Relaxed point defects in Zn4S3Te (R3m)

Each is one defect in a periodic cell, named by the atoms that it adds and removes. Nearby atoms may have rearranged, and its site needn't be the most stable one. Unless it was free, the lattice is the bulk crystal's, which may come from another functional.

Te in place of one Zn atom (S21Te8Zn27, charge +2), loosely relaxed in r2SCAN:
56
Lattice="-9.855 3.4139 0 -1.971 10.2417 0 -1.971 -1.138 -12.8882" pbc="T T T"
Zn -4.003 2.285 -12.805
Zn -7.814 2.364 -12.785
Zn -5.889 5.63 -12.781
Zn -9.826 5.747 -12.799
Zn -11.866 9.061 -12.785
Zn -7.924 9.121 -12.793
S -3.928 2.24 -10.537
S -7.888 2.279 -10.519
S -9.87 5.66 -10.53
S -5.907 5.677 -10.515
S -11.833 9.096 -10.519
S -7.867 9.097 -10.526
S -3.927 9.048 -10.098
Zn -5.89 3.393 -9.819
Zn -11.822 6.813 -9.824
Zn -7.889 6.815 -9.837
Zn -9.843 10.238 -9.837
Zn -9.84 3.405 -9.727
Zn -3.939 6.763 -9.711
Zn -5.903 10.224 -9.741
S -5.905 3.404 -7.496
S -1.973 3.405 -7.503
S -7.896 6.831 -7.518
S -9.861 10.258 -7.518
S -9.823 3.428 -7.414
S -3.953 6.765 -7.401
S -5.946 10.25 -7.43
Zn -9.862 7.986 -6.869
Zn -5.925 1.146 -6.808
Zn -1.976 1.131 -6.84
Zn -3.935 4.503 -6.77
Zn -7.846 4.567 -6.836
Zn -5.925 7.955 -6.836
Zn -11.834 11.367 -6.84
S -1.983 1.145 -4.485
S -7.848 4.571 -4.485
S -9.862 8.005 -4.523
S -5.936 7.951 -4.486
S -11.826 11.371 -4.476
S -7.88 11.379 -4.461
S -3.939 4.532 -4.426
Zn -9.838 5.71 -4.057
Zn -7.881 2.289 -3.973
Zn -3.948 9.101 -3.979
Zn -3.945 2.27 -3.774
Zn -5.879 5.697 -3.78
Zn -1.979 5.684 -3.792
Zn -7.883 9.099 -3.821
Te -9.859 5.977 -1.378
Te -4.135 8.976 -1.28
Te -9.702 12.463 -1.244
Te -3.964 2.26 -1.108
Te -5.93 5.737 -1.116
Te -1.973 5.686 -1.121
Te -7.909 9.135 -1.141
Te -9.879 3.526 -0.126

Te in place of one Zn atom (S21Te8Zn27, charge +1, atomic moments summing to 0.6 μB), loosely relaxed in r2SCAN:
56
Lattice="-9.855 3.4139 0 -1.971 10.2417 0 -1.971 -1.138 -12.8882" pbc="T T T"
Zn -7.817 2.324 -12.862
Zn -5.891 5.731 -12.852
Zn -9.836 5.806 -12.87
Zn -7.779 9.122 -12.863
Zn -3.955 2.296 -12.849
Zn -11.866 9.077 -12.805
Te -11.432 2.714 -12.669
S -7.913 2.25 -10.568
S -3.933 2.213 -10.563
S -5.935 5.629 -10.555
S -9.887 5.657 -10.57
S -7.894 9.073 -10.567
S -11.856 9.074 -10.528
S -3.997 8.979 -10.027
Zn -5.92 3.35 -9.857
Zn -7.898 6.792 -9.86
Zn -9.857 10.223 -9.873
Zn -9.862 3.383 -9.77
Zn -11.832 6.794 -9.837
Zn -5.978 10.196 -9.753
Zn -3.989 6.675 -9.721
S -5.915 3.386 -7.522
S -1.982 3.387 -7.511
S -7.899 6.823 -7.534
S -9.885 10.25 -7.545
S -9.83 3.424 -7.445
S -3.966 6.742 -7.404
S -5.977 10.235 -7.434
Zn -9.869 7.979 -6.876
Zn -5.959 1.133 -6.796
Zn -1.994 1.103 -6.841
Zn -3.944 4.488 -6.762
Zn -7.852 4.559 -6.836
Zn -5.93 7.938 -6.801
Zn -11.854 11.367 -6.835
S -2.011 1.109 -4.503
S -7.87 4.556 -4.494
S -9.871 7.992 -4.54
S -5.957 7.951 -4.46
S -11.853 11.363 -4.489
S -7.902 11.387 -4.457
S -3.955 4.526 -4.428
Zn -9.88 5.679 -4.049
Zn -7.922 2.277 -3.921
Zn -3.945 2.263 -3.752
Zn -1.98 5.68 -3.785
Zn -7.909 9.102 -3.784
Zn -3.974 9.073 -3.81
Zn -5.905 5.693 -3.75
Te -9.847 5.99 -1.422
Te -3.884 9.12 -1.18
Te -9.763 12.48 -1.218
Te -3.911 2.288 -1.116
Te -5.923 5.746 -1.109
Te -1.978 5.703 -1.126
Te -7.849 9.228 -1.13

Zn in place of one S atom (S20Te7Zn29, charge +2), loosely relaxed in r2SCAN:
56
Lattice="-9.855 3.4139 0 -1.971 10.2417 0 -1.971 -1.138 -12.8882" pbc="T T T"
Zn -7.879 2.214 -12.81
Zn -11.762 2.31 -12.811
Zn -3.933 2.27 -12.834
Zn -9.896 5.673 -12.843
Zn -5.861 5.661 -12.836
Zn -11.881 9.135 -12.808
Zn -7.875 9.152 -12.844
S -7.893 2.28 -10.531
S -3.949 2.279 -10.541
S -9.859 5.691 -10.548
S -5.913 5.693 -10.54
S -11.83 9.094 -10.528
S -7.888 9.108 -10.545
S -3.954 9.102 -10.527
Zn -3.95 0.019 -9.855
Zn -7.895 6.825 -9.866
Zn -3.928 6.814 -9.85
Zn -9.856 10.244 -9.851
Zn -9.861 3.421 -9.845
Zn -5.912 3.413 -9.848
Zn -11.827 6.815 -9.844
S -9.851 3.423 -7.512
S -5.914 3.395 -7.51
S -1.966 3.419 -7.508
S -7.89 6.824 -7.495
S -3.947 6.818 -7.485
S -5.906 10.245 -7.487
S -9.874 10.252 -7.518
Zn -5.913 7.966 -7.214
Zn -5.937 1.121 -6.83
Zn -1.936 1.149 -6.824
Zn -7.863 4.526 -6.828
Zn -3.948 4.515 -6.827
Zn -9.866 7.996 -6.829
Zn -11.821 11.409 -6.832
S -1.96 1.18 -4.478
S -7.913 4.531 -4.478
S -3.935 4.528 -4.477
S -9.888 7.977 -4.48
S -11.811 11.355 -4.482
S -7.881 11.4 -4.482
Zn -7.884 2.261 -3.756
Zn -3.934 2.257 -3.72
Zn -5.925 5.372 -3.677
Zn -9.841 5.727 -3.729
Zn -2.003 5.68 -3.724
Zn -8.163 9.264 -3.675
Zn -3.64 9.288 -3.673
Zn -5.92 7.974 -3.101
Te -3.937 2.297 -1.108
Te -9.875 5.68 -1.114
Te -5.912 5.688 -1.085
Te -1.954 5.67 -1.111
Te -7.892 9.112 -1.083
Te -3.938 9.105 -1.09
Te -9.852 12.517 -1.112

Zn in place of one S atom (S20Te7Zn29, charge -2), relaxed in r2SCAN:
56
Lattice="-9.855 3.4139 0 -1.971 10.2417 0 -1.971 -1.138 -12.8882" pbc="T T T"
Zn -3.99 2.313 -12.862
Zn -9.841 5.682 -12.887
Zn -7.878 9.088 -12.866
Zn -4.089 9.107 -12.875
Zn -11.956 9.185 -12.734
S -7.882 2.293 -10.571
S -9.863 5.667 -10.562
S -5.974 5.722 -10.577
S -3.964 2.299 -10.547
S -11.893 9.146 -10.454
S -7.88 9.109 -10.54
S -3.999 9.121 -10.548
Zn -11.822 6.828 -9.857
Zn -9.872 3.396 -9.849
Zn -5.918 3.453 -9.824
Zn -4.033 6.865 -9.816
Zn -9.843 10.247 -9.844
Zn -3.976 0.021 -9.716
Zn -7.928 6.844 -9.726
S -9.86 3.341 -7.528
S -5.916 3.425 -7.496
S -3.725 6.679 -7.515
S -11.742 6.795 -7.538
S -9.737 10.226 -7.517
S -7.858 6.804 -7.446
S -5.872 10.245 -7.436
Zn -5.8 1.139 -6.769
Zn -1.978 1.126 -6.816
Zn -3.851 4.42 -6.793
Zn -7.943 4.575 -6.822
Zn -9.766 7.928 -6.773
Zn -11.672 11.318 -6.787
Zn -5.012 7.431 -5.788
S -1.863 1.242 -4.483
S -3.908 4.402 -4.463
S -8.009 4.47 -4.482
S -11.712 11.34 -4.455
S -9.942 8.036 -4.433
S -7.901 11.462 -4.419
Zn -5.988 5.66 -4.268
Zn -3.955 9.155 -4.218
Zn -6.126 8.078 -3.849
Zn -3.881 2.176 -3.723
Zn -7.872 2.278 -3.701
Zn -2.05 5.675 -3.748
Zn -9.811 5.794 -3.729
Zn -8.064 9.245 -3.578
Te -5.971 5.74 -1.32
Te -4.019 9.126 -1.286
Te -3.993 2.286 -1.08
Te -9.905 5.717 -1.082
Te -2.052 5.736 -1.072
Te -9.914 12.581 -1.046
Te -8.031 9.187 -0.908
Zn -5.942 3.535 -0.013
Zn -4.081 6.893 -0.028

Zn in place of one S atom (S20Te7Zn29, charge -4), relaxed in r2SCAN:
56
Lattice="-9.855 3.4139 0 -1.971 10.2417 0 -1.971 -1.138 -12.8882" pbc="T T T"
Zn -3.907 9.082 -11.715
S -7.801 2.233 -10.601
S -3.97 2.421 -10.633
S -6.014 5.625 -10.606
S -9.788 5.731 -10.628
S -11.803 8.987 -10.635
S -8.019 9.117 -10.643
Zn -3.845 -0.02 -10.529
Zn -3.937 6.941 -10.37
Zn -9.981 3.304 -10.221
Zn -5.929 3.418 -9.868
Zn -11.77 6.761 -9.916
Zn -7.874 6.884 -9.921
Zn -9.932 10.226 -9.921
Zn -4.086 9.103 -9.337
S -7.855 6.865 -7.55
S -9.885 10.263 -7.552
S -5.898 3.416 -7.5
S -1.943 3.371 -7.545
S -9.738 3.467 -7.479
S -3.909 6.728 -7.475
S -5.944 10.279 -7.478
Zn -9.845 7.981 -6.877
Zn -5.822 7.996 -6.906
Zn -5.903 1.127 -6.796
Zn -1.929 1.056 -6.845
Zn -3.902 4.522 -6.786
Zn -11.87 11.429 -6.844
Zn -7.851 4.583 -6.749
S -1.938 1.128 -4.473
S -5.927 7.931 -4.531
S -9.865 8.004 -4.53
S -11.816 11.407 -4.471
S -7.891 11.397 -4.455
S -3.925 4.509 -4.433
S -7.866 4.573 -4.41
Zn -1.969 5.738 -3.776
Zn -7.864 9.103 -3.831
Zn -3.896 2.226 -3.742
Zn -5.904 5.681 -3.739
Zn -3.979 9.066 -3.686
Zn -7.846 2.273 -3.579
Zn -9.848 5.755 -3.648
Te -1.982 5.712 -1.152
Te -7.897 9.095 -1.208
Te -3.949 2.269 -1.12
Te -9.868 5.488 -1.079
Te -5.914 5.693 -1.119
Te -3.787 9.199 -1.115
Te -10.074 12.635 -1.002
Zn -1.903 3.411 -0.055
Zn -5.874 10.17 -0.058
Zn -9.819 10.303 -0.054
Zn -5.973 3.369 -0.021
Zn -7.965 6.811 -0.046
Zn -3.957 6.918 -0.021

Zn in place of one S atom (S20Te7Zn29, charge +1, atomic moments summing to 0.5 μB), relaxed in r2SCAN:
56
Lattice="-9.855 3.4139 0 -1.971 10.2417 0 -1.971 -1.138 -12.8882" pbc="T T T"
Zn -7.865 2.269 -12.813
Zn -3.917 2.272 -12.824
Zn -9.831 5.66 -12.829
Zn -5.87 5.703 -12.849
Zn -11.794 9.099 -12.847
Zn -7.807 9.121 -12.85
Zn -13.769 12.514 -12.82
S -7.88 2.277 -10.516
S -3.937 2.271 -10.518
S -9.847 5.698 -10.523
S -5.911 5.699 -10.535
S -11.819 9.1 -10.542
S -7.875 9.1 -10.537
S -3.939 9.104 -10.517
Zn -3.936 -0.002 -9.827
Zn -9.849 3.421 -9.834
Zn -5.902 3.416 -9.838
Zn -11.82 6.832 -9.835
Zn -7.879 6.828 -9.819
Zn -3.926 6.82 -9.844
Zn -9.847 10.238 -9.845
S -9.859 3.418 -7.501
S -5.919 3.402 -7.494
S -1.97 3.433 -7.499
S -3.944 6.818 -7.473
S -5.903 10.246 -7.461
S -9.863 10.253 -7.505
S -7.882 6.828 -7.449
Zn -5.897 7.969 -7.016
Zn -5.932 1.131 -6.798
Zn -1.935 1.165 -6.79
Zn -7.88 4.522 -6.787
Zn -3.949 4.52 -6.78
Zn -9.867 7.995 -6.801
Zn -11.816 11.398 -6.79
S -1.945 1.26 -4.463
S -7.979 4.451 -4.457
S -9.937 7.974 -4.455
S -11.828 11.347 -4.456
S -7.885 11.379 -4.451
S -4.003 4.54 -4.443
Zn -5.837 7.934 -4.106
Zn -3.789 9.282 -3.78
Zn -3.938 2.272 -3.693
Zn -6.053 5.468 -3.708
Zn -9.837 5.717 -3.688
Zn -2.071 5.681 -3.7
Zn -9.891 12.458 -3.71
Zn -8.258 9.269 -3.606
Te -3.927 2.289 -1.076
Te -9.84 5.685 -1.071
Te -5.886 5.686 -1.091
Te -1.943 5.677 -1.081
Te -7.822 9.082 -1.09
Te -3.902 9.109 -1.13
Te -9.831 12.514 -1.081

Zn in place of one S atom (S20Te7Zn29, charge -1, atomic moments summing to 0.5 μB), relaxed in r2SCAN:
56
Lattice="-9.855 3.4139 0 -1.971 10.2417 0 -1.971 -1.138 -12.8882" pbc="T T T"
Zn -4.019 2.264 -12.85
Zn -5.989 5.739 -12.886
Zn -7.923 2.21 -12.768
Zn -9.894 5.645 -12.808
Zn -11.888 9.083 -12.792
S -5.944 5.71 -10.556
S -7.87 9.062 -10.565
S -3.999 9.087 -10.611
S -7.904 2.24 -10.474
S -3.978 2.291 -10.54
S -9.875 5.668 -10.496
S -11.859 9.106 -10.501
Zn -3.957 -0.004 -9.845
Zn -9.905 3.384 -9.833
Zn -5.934 3.436 -9.816
Zn -11.84 6.822 -9.835
Zn -3.98 6.839 -9.83
Zn -9.833 10.192 -9.834
Zn -7.897 6.812 -9.701
S -9.868 3.39 -7.498
S -5.92 3.45 -7.481
S -1.958 3.492 -7.509
S -3.835 6.832 -7.509
S -9.742 10.219 -7.509
S -5.848 10.345 -7.521
S -7.829 6.845 -7.403
Zn -5.856 1.181 -6.763
Zn -1.93 1.255 -6.807
Zn -7.915 4.604 -6.783
Zn -3.94 4.57 -6.753
Zn -9.777 7.931 -6.769
Zn -11.687 11.328 -6.817
Zn -5.092 8.443 -6.325
S -1.903 1.265 -4.476
S -11.696 11.317 -4.481
S -7.957 4.477 -4.437
S -3.972 4.503 -4.424
S -9.946 7.989 -4.431
S -7.876 11.432 -4.432
Zn -3.849 9.147 -4.255
Zn -6.05 7.906 -4.102
Zn -7.858 2.257 -3.699
Zn -3.909 2.251 -3.714
Zn -5.993 5.561 -3.707
Zn -2.037 5.668 -3.72
Zn -9.814 5.751 -3.703
Zn -8.032 9.156 -3.698
Te -4.049 9.033 -1.414
Te -4.001 2.214 -1.067
Te -9.921 5.669 -1.068
Te -2.037 5.684 -1.069
Te -9.912 12.496 -1.058
Te -5.971 5.602 -1.022
Te -7.976 9.08 -1.022
Zn -2.135 10.164 -0.066
Zn -5.89 10.141 -0.009

Zn in place of one S atom (S20Te7Zn29, charge -3, atomic moments summing to 0.5 μB), loosely relaxed in r2SCAN:
56
Lattice="-9.855 3.4139 0 -1.971 10.2417 0 -1.971 -1.138 -12.8882" pbc="T T T"
Zn -7.93 2.274 -12.876
Zn -11.838 9.193 -12.88
Zn -11.668 2.48 -11.8
Zn -3.998 -0.022 -10.972
S -3.986 2.439 -10.664
S -8.1 9.11 -10.674
S -7.84 2.283 -10.569
S -5.996 5.667 -10.587
S -9.832 5.783 -10.615
S -11.902 9.085 -10.571
Zn -10.001 3.359 -10.091
Zn -5.922 3.442 -9.884
Zn -11.819 6.816 -9.911
Zn -7.89 6.886 -9.916
Zn -4.013 6.954 -9.938
Zn -9.97 10.27 -9.914
Zn -4.346 9.248 -9.493
S -9.819 10.227 -7.551
S -5.776 10.154 -7.583
S -9.73 3.395 -7.523
S -5.843 3.366 -7.517
S -11.771 6.752 -7.541
S -7.828 6.809 -7.546
S -3.86 6.679 -7.415
Zn -5.795 1.058 -6.872
Zn -9.811 7.941 -6.877
Zn -1.873 1.038 -6.815
Zn -7.812 4.512 -6.781
Zn -3.86 4.461 -6.761
Zn -5.805 7.91 -6.846
Zn -11.795 11.371 -6.802
S -1.925 1.097 -4.468
S -5.912 7.915 -4.495
S -9.848 7.97 -4.536
S -7.857 11.364 -4.506
S -7.847 4.535 -4.435
S -3.912 4.486 -4.418
S -11.795 11.388 -4.45
Zn -1.945 5.704 -3.779
Zn -7.864 9.089 -3.827
Zn -3.891 2.196 -3.742
Zn -9.824 5.717 -3.703
Zn -5.889 5.659 -3.719
Zn -3.961 9.041 -3.661
Zn -7.838 2.254 -3.572
Te -1.994 5.75 -1.162
Te -7.963 9.125 -1.207
Te -3.966 2.28 -1.118
Te -9.876 5.547 -1.125
Te -5.929 5.724 -1.097
Te -3.799 9.222 -1.087
Te -10.076 12.673 -0.933
Zn -1.915 3.459 -0.091
Zn -5.933 10.158 -0.101
Zn -7.983 6.842 -0.034
Zn -3.959 6.935 -0.002

Zn in place of one Te atom (S21Te6Zn29, charge +2), loosely relaxed in r2SCAN:
56
Lattice="-9.855 3.4139 0 -1.971 10.2417 0 -1.971 -1.138 -12.8882" pbc="T T T"
Zn -7.926 2.231 -12.862
Zn -4.075 2.398 -12.852
Zn -9.897 5.596 -12.87
Zn -5.911 5.647 -12.775
Zn -11.715 9.083 -12.832
Zn -7.873 9.09 -12.795
Zn -11.725 2.403 -12.744
S -7.901 2.265 -10.567
S -3.978 2.311 -10.561
S -9.871 5.673 -10.567
S -5.924 5.726 -10.521
S -11.814 9.096 -10.549
S -7.859 9.096 -10.531
S -3.967 9.108 -10.506
Zn -3.951 0.047 -9.822
Zn -9.844 3.423 -9.822
Zn -5.944 3.417 -9.831
Zn -11.83 6.817 -9.848
Zn -7.923 6.82 -9.819
Zn -3.916 6.813 -9.832
Zn -9.852 10.242 -9.84
S -9.852 3.412 -7.497
S -5.924 3.419 -7.504
S -1.971 3.42 -7.513
S -7.899 6.824 -7.495
S -3.949 6.825 -7.504
S -9.85 10.238 -7.511
S -5.915 10.254 -7.494
Zn -11.81 11.364 -6.857
Zn -5.917 1.148 -6.815
Zn -1.965 1.157 -6.846
Zn -3.941 4.545 -6.82
Zn -7.877 4.556 -6.801
Zn -9.858 7.966 -6.802
Zn -5.932 7.963 -6.848
S -1.97 1.137 -4.468
S -3.93 4.529 -4.467
S -5.917 7.961 -4.463
S -11.82 11.375 -4.476
S -7.901 11.398 -4.464
S -7.872 4.573 -4.449
S -9.847 7.971 -4.449
Zn -3.933 9.101 -4.27
Zn -7.88 2.314 -3.79
Zn -3.958 2.258 -3.783
Zn -9.826 5.698 -3.784
Zn -5.873 5.668 -3.778
Zn -1.977 5.663 -3.794
Zn -7.886 9.139 -3.783
Te -3.951 2.198 -1.124
Te -10.006 5.713 -1.128
Te -5.866 5.695 -1.124
Te -1.954 5.823 -1.131
Te -7.776 9.042 -1.126
Te -9.952 12.506 -1.129
Zn -3.866 9.117 -0.973

Zn in place of one Te atom (S21Te6Zn29, charge -2), loosely relaxed in r2SCAN:
56
Lattice="-9.855 3.4139 0 -1.971 10.2417 0 -1.971 -1.138 -12.8882" pbc="T T T"
Zn -6.469 6.167 -12.767
Zn -4.507 9.311 -12.785
Zn -7.036 8.586 -12.664
S -7.855 2.255 -10.596
S -3.944 2.3 -10.618
S -9.826 5.704 -10.609
S -11.829 9.12 -10.638
S -5.914 5.662 -10.479
S -7.828 9.098 -10.487
S -3.9 9.167 -10.486
Zn -9.802 3.44 -9.884
Zn -11.813 6.849 -9.936
Zn -3.934 6.849 -9.89
Zn -9.835 10.221 -9.921
Zn -3.916 0.034 -9.819
Zn -5.888 3.396 -9.847
Zn -7.866 6.826 -9.819
S -1.97 3.445 -7.577
S -9.821 10.229 -7.574
S -9.826 3.424 -7.539
S -5.908 3.388 -7.493
S -7.91 6.808 -7.483
S -3.935 6.82 -7.533
S -5.896 10.261 -7.478
Zn -11.781 11.366 -6.87
Zn -1.939 1.172 -6.824
Zn -7.872 4.534 -6.776
Zn -3.931 4.547 -6.784
Zn -9.865 7.979 -6.785
Zn -5.92 7.953 -6.81
Zn -5.905 1.125 -6.749
S -11.777 11.348 -4.584
S -1.976 1.154 -4.524
S -7.908 4.544 -4.454
S -5.944 7.94 -4.505
S -9.883 7.98 -4.452
S -3.942 4.528 -4.446
S -7.895 11.384 -4.419
Zn -3.915 2.243 -3.654
Zn -7.92 2.254 -3.676
Zn -9.891 5.689 -3.731
Zn -5.924 5.69 -3.744
Zn -1.988 5.734 -3.693
Zn -7.886 9.074 -3.667
Zn -3.916 9.058 -3.692
Zn -3.557 8.944 -1.432
Te -5.917 5.503 -1.128
Te -9.941 5.904 -1.12
Te -2.257 6.004 -1.056
Te -7.726 9.176 -1.065
Te -3.863 1.925 -1.024
Te -10.114 12.665 -1.05
Zn -5.893 3.167 -0.065
Zn -2.177 3.616 -0.114
Zn -7.842 6.836 -0.085
Zn -9.852 10.251 -0.149

Zn in place of one Te atom (S21Te6Zn29, charge +1, atomic moments summing to 0.5 μB), loosely relaxed in r2SCAN:
56
Lattice="-9.855 3.4139 0 -1.971 10.2417 0 -1.971 -1.138 -12.8882" pbc="T T T"
Zn -7.898 2.231 -12.87
Zn -4.108 2.4 -12.877
Zn -11.708 9.113 -12.872
Zn -5.94 5.941 -12.776
Zn -7.626 8.924 -12.802
Zn -4.079 9.105 -12.762
S -7.896 2.264 -10.567
S -3.977 2.307 -10.568
S -9.873 5.675 -10.585
S -11.822 9.107 -10.569
S -5.928 5.727 -10.507
S -7.861 9.084 -10.527
S -3.977 9.107 -10.501
Zn -11.829 6.828 -9.861
Zn -9.849 10.235 -9.855
Zn -3.965 0.036 -9.814
Zn -9.848 3.425 -9.85
Zn -5.936 3.418 -9.839
Zn -7.923 6.817 -9.806
Zn -3.928 6.816 -9.818
S -9.849 3.415 -7.522
S -5.924 3.421 -7.503
S -1.972 3.424 -7.523
S -7.903 6.824 -7.483
S -3.945 6.82 -7.496
S -9.844 10.238 -7.523
S -5.918 10.258 -7.493
Zn -11.812 11.372 -6.857
Zn -5.916 1.149 -6.798
Zn -1.962 1.146 -6.843
Zn -3.937 4.543 -6.796
Zn -7.883 4.552 -6.788
Zn -9.862 7.971 -6.786
Zn -5.918 7.97 -6.829
S -1.967 1.159 -4.505
S -5.913 7.96 -4.484
S -11.805 11.371 -4.519
S -7.894 11.385 -4.451
S -3.936 4.536 -4.446
S -7.881 4.559 -4.437
S -9.85 7.975 -4.432
Zn -3.914 9.111 -3.917
Zn -7.89 2.278 -3.781
Zn -3.938 2.256 -3.767
Zn -9.852 5.692 -3.768
Zn -5.896 5.691 -3.766
Zn -1.975 5.699 -3.775
Zn -7.861 9.107 -3.757
Zn -3.854 9.111 -1.429
Te -3.957 2.11 -1.101
Te -10.018 5.68 -1.101
Te -5.804 5.709 -1.104
Te -2.007 5.861 -1.093
Te -7.738 9.052 -1.091
Te -9.979 12.565 -1.109
Zn -7.916 6.703 -0.017

Zn in place of one Te atom (S21Te6Zn29, charge -1, atomic moments summing to 0.6 μB), loosely relaxed in r2SCAN:
56
Lattice="-9.855 3.4139 0 -1.971 10.2417 0 -1.971 -1.138 -12.8882" pbc="T T T"
Zn -7.173 8.634 -12.769
Zn -4.413 9.205 -12.775
Zn -6.268 6.164 -12.711
S -7.882 2.254 -10.587
S -3.975 2.306 -10.594
S -9.853 5.697 -10.594
S -11.834 9.112 -10.624
S -5.935 5.68 -10.457
S -7.847 9.09 -10.524
S -3.943 9.14 -10.493
Zn -9.83 3.437 -9.877
Zn -11.833 6.844 -9.907
Zn -3.934 6.83 -9.861
Zn -9.843 10.215 -9.909
Zn -3.952 0.029 -9.814
Zn -5.926 3.393 -9.825
Zn -7.899 6.839 -9.798
S -1.975 3.445 -7.559
S -9.819 10.222 -7.571
S -9.842 3.419 -7.54
S -5.921 3.397 -7.479
S -7.919 6.806 -7.477
S -3.938 6.819 -7.522
S -5.911 10.256 -7.486
Zn -11.779 11.362 -6.891
Zn -5.912 1.127 -6.759
Zn -1.953 1.167 -6.843
Zn -7.889 4.534 -6.766
Zn -3.935 4.548 -6.78
Zn -9.866 7.975 -6.777
Zn -5.927 7.953 -6.823
S -11.77 11.358 -4.598
S -1.976 1.164 -4.538
S -5.93 7.946 -4.515
S -3.938 4.537 -4.437
S -7.898 4.558 -4.432
S -9.869 7.981 -4.433
S -7.89 11.386 -4.423
Zn -3.906 9.095 -3.772
Zn -3.915 2.25 -3.69
Zn -7.913 2.263 -3.719
Zn -9.89 5.689 -3.74
Zn -5.909 5.704 -3.737
Zn -1.98 5.743 -3.724
Zn -7.859 9.084 -3.707
Zn -3.582 8.93 -1.509
Te -5.856 5.605 -1.094
Te -9.986 5.824 -1.1
Te -2.162 5.989 -1.059
Te -7.689 9.126 -1.075
Te -10.083 12.64 -1.069
Te -3.885 1.972 -1.04
Zn -2.174 3.611 -0.06
Zn -7.886 6.784 -0.056
Zn -9.776 10.26 -0.098
Zn -5.901 3.251 -0.038
